Relaxed structures: Zr4BN3

In Zr4BN3, every B atom was replaced by C, Al or Ga. Each began in the structure of Zr4BN3, and the atoms and the lattice relaxed within its symmetry.

Zr4BN3 (Pm-3m), relaxed in TM (VASP):
{"group": "Pm-3m", "cell": {"a": 4.646}, "sites": [["B", "1b", 0.5, 0.5, 0.5], ["N", "3d", 0, 0, 0.5], ["Zr", "1a", 0, 0, 0], ["Zr", "3c", 0, 0.5, 0.5]]}

Zr4CN3 (Pm-3m), relaxed in r2SCAN (our DFT code):
{"group": "Pm-3m", "cell": {"a": 4.617}, "sites": [["C", "1b", 0.5, 0.5, 0.5], ["N", "3d", 0, 0, 0.5], ["Zr", "1a", 0, 0, 0], ["Zr", "3c", 0, 0.5, 0.5]]}

Zr4CN3 (Pm-3m), relaxed in LDA (GPAW):
{"group": "Pm-3m", "cell": {"a": 4.542}, "sites": [["C", "1b", 0.5, 0.5, 0.5], ["N", "3d", 0, 0, 0.5], ["Zr", "1a", 0, 0, 0], ["Zr", "3c", 0, 0.5, 0.5]]}

Zr4CN3 (Pm-3m), relaxed in TM (VASP):
{"group": "Pm-3m", "cell": {"a": 4.608}, "sites": [["C", "1b", 0.5, 0.5, 0.5], ["N", "3d", 0, 0, 0.5], ["Zr", "1a", 0, 0, 0], ["Zr", "3c", 0, 0.5, 0.5]]}

Zr4CN3 (Pm-3m), relaxed in HSE06 (our DFT code):
{"group": "Pm-3m", "cell": {"a": 4.595}, "sites": [["C", "1b", 0.5, 0.5, 0.5], ["N", "3d", 0, 0, 0.5], ["Zr", "1a", 0, 0, 0], ["Zr", "3c", 0, 0.5, 0.5]]}

Zr4AlN3 (Pm-3m), relaxed in PBEsol (our DFT code):
{"group": "Pm-3m", "cell": {"a": 4.795}, "sites": [["Al", "1b", 0.5, 0.5, 0.5], ["N", "3d", 0, 0, 0.5], ["Zr", "1a", 0, 0, 0], ["Zr", "3c", 0, 0.5, 0.5]]}

Zr4AlN3 (Pm-3m), relaxed in LDA (GPAW):
{"group": "Pm-3m", "cell": {"a": 4.752}, "sites": [["Al", "1b", 0.5, 0.5, 0.5], ["N", "3d", 0, 0, 0.5], ["Zr", "1a", 0, 0, 0], ["Zr", "3c", 0, 0.5, 0.5]]}

Zr4AlN3 (Pm-3m), relaxed in TM (VASP):
{"group": "Pm-3m", "cell": {"a": 4.824}, "sites": [["Al", "1b", 0.5, 0.5, 0.5], ["N", "3d", 0, 0, 0.5], ["Zr", "1a", 0, 0, 0], ["Zr", "3c", 0, 0.5, 0.5]]}

Zr4AlN3 (Pm-3m), relaxed in HSE06 (our DFT code):
{"group": "Pm-3m", "cell": {"a": 4.812}, "sites": [["Al", "1b", 0.5, 0.5, 0.5], ["N", "3d", 0, 0, 0.5], ["Zr", "1a", 0, 0, 0], ["Zr", "3c", 0, 0.5, 0.5]]}

Zr4GaN3 (Pm-3m), unstable to distortion according to a learned potential, relaxed in PBEsol (our DFT code):
{"group": "Pm-3m", "cell": {"a": 4.794}, "sites": [["Ga", "1b", 0.5, 0.5, 0.5], ["N", "3d", 0, 0, 0.5], ["Zr", "1a", 0, 0, 0], ["Zr", "3c", 0, 0.5, 0.5]]}

Zr4GaN3 (Pm-3m), unstable to distortion according to a learned potential, relaxed in LDA (GPAW):
{"group": "Pm-3m", "cell": {"a": 4.753}, "sites": [["Ga", "1b", 0.5, 0.5, 0.5], ["N", "3d", 0, 0, 0.5], ["Zr", "1a", 0, 0, 0], ["Zr", "3c", 0, 0.5, 0.5]]}

Zr4GaN3 (Pm-3m), unstable to distortion according to a learned potential, relaxed in TM (VASP):
{"group": "Pm-3m", "cell": {"a": 4.824}, "sites": [["Ga", "1b", 0.5, 0.5, 0.5], ["N", "3d", 0, 0, 0.5], ["Zr", "1a", 0, 0, 0], ["Zr", "3c", 0, 0.5, 0.5]]}

Zr4GaN3 (Pm-3m), unstable to distortion according to a learned potential, relaxed in HSE06 (our DFT code):
{"group": "Pm-3m", "cell": {"a": 4.814}, "sites": [["Ga", "1b", 0.5, 0.5, 0.5], ["N", "3d", 0, 0, 0.5], ["Zr", "1a", 0, 0, 0], ["Zr", "3c", 0, 0.5, 0.5]]}
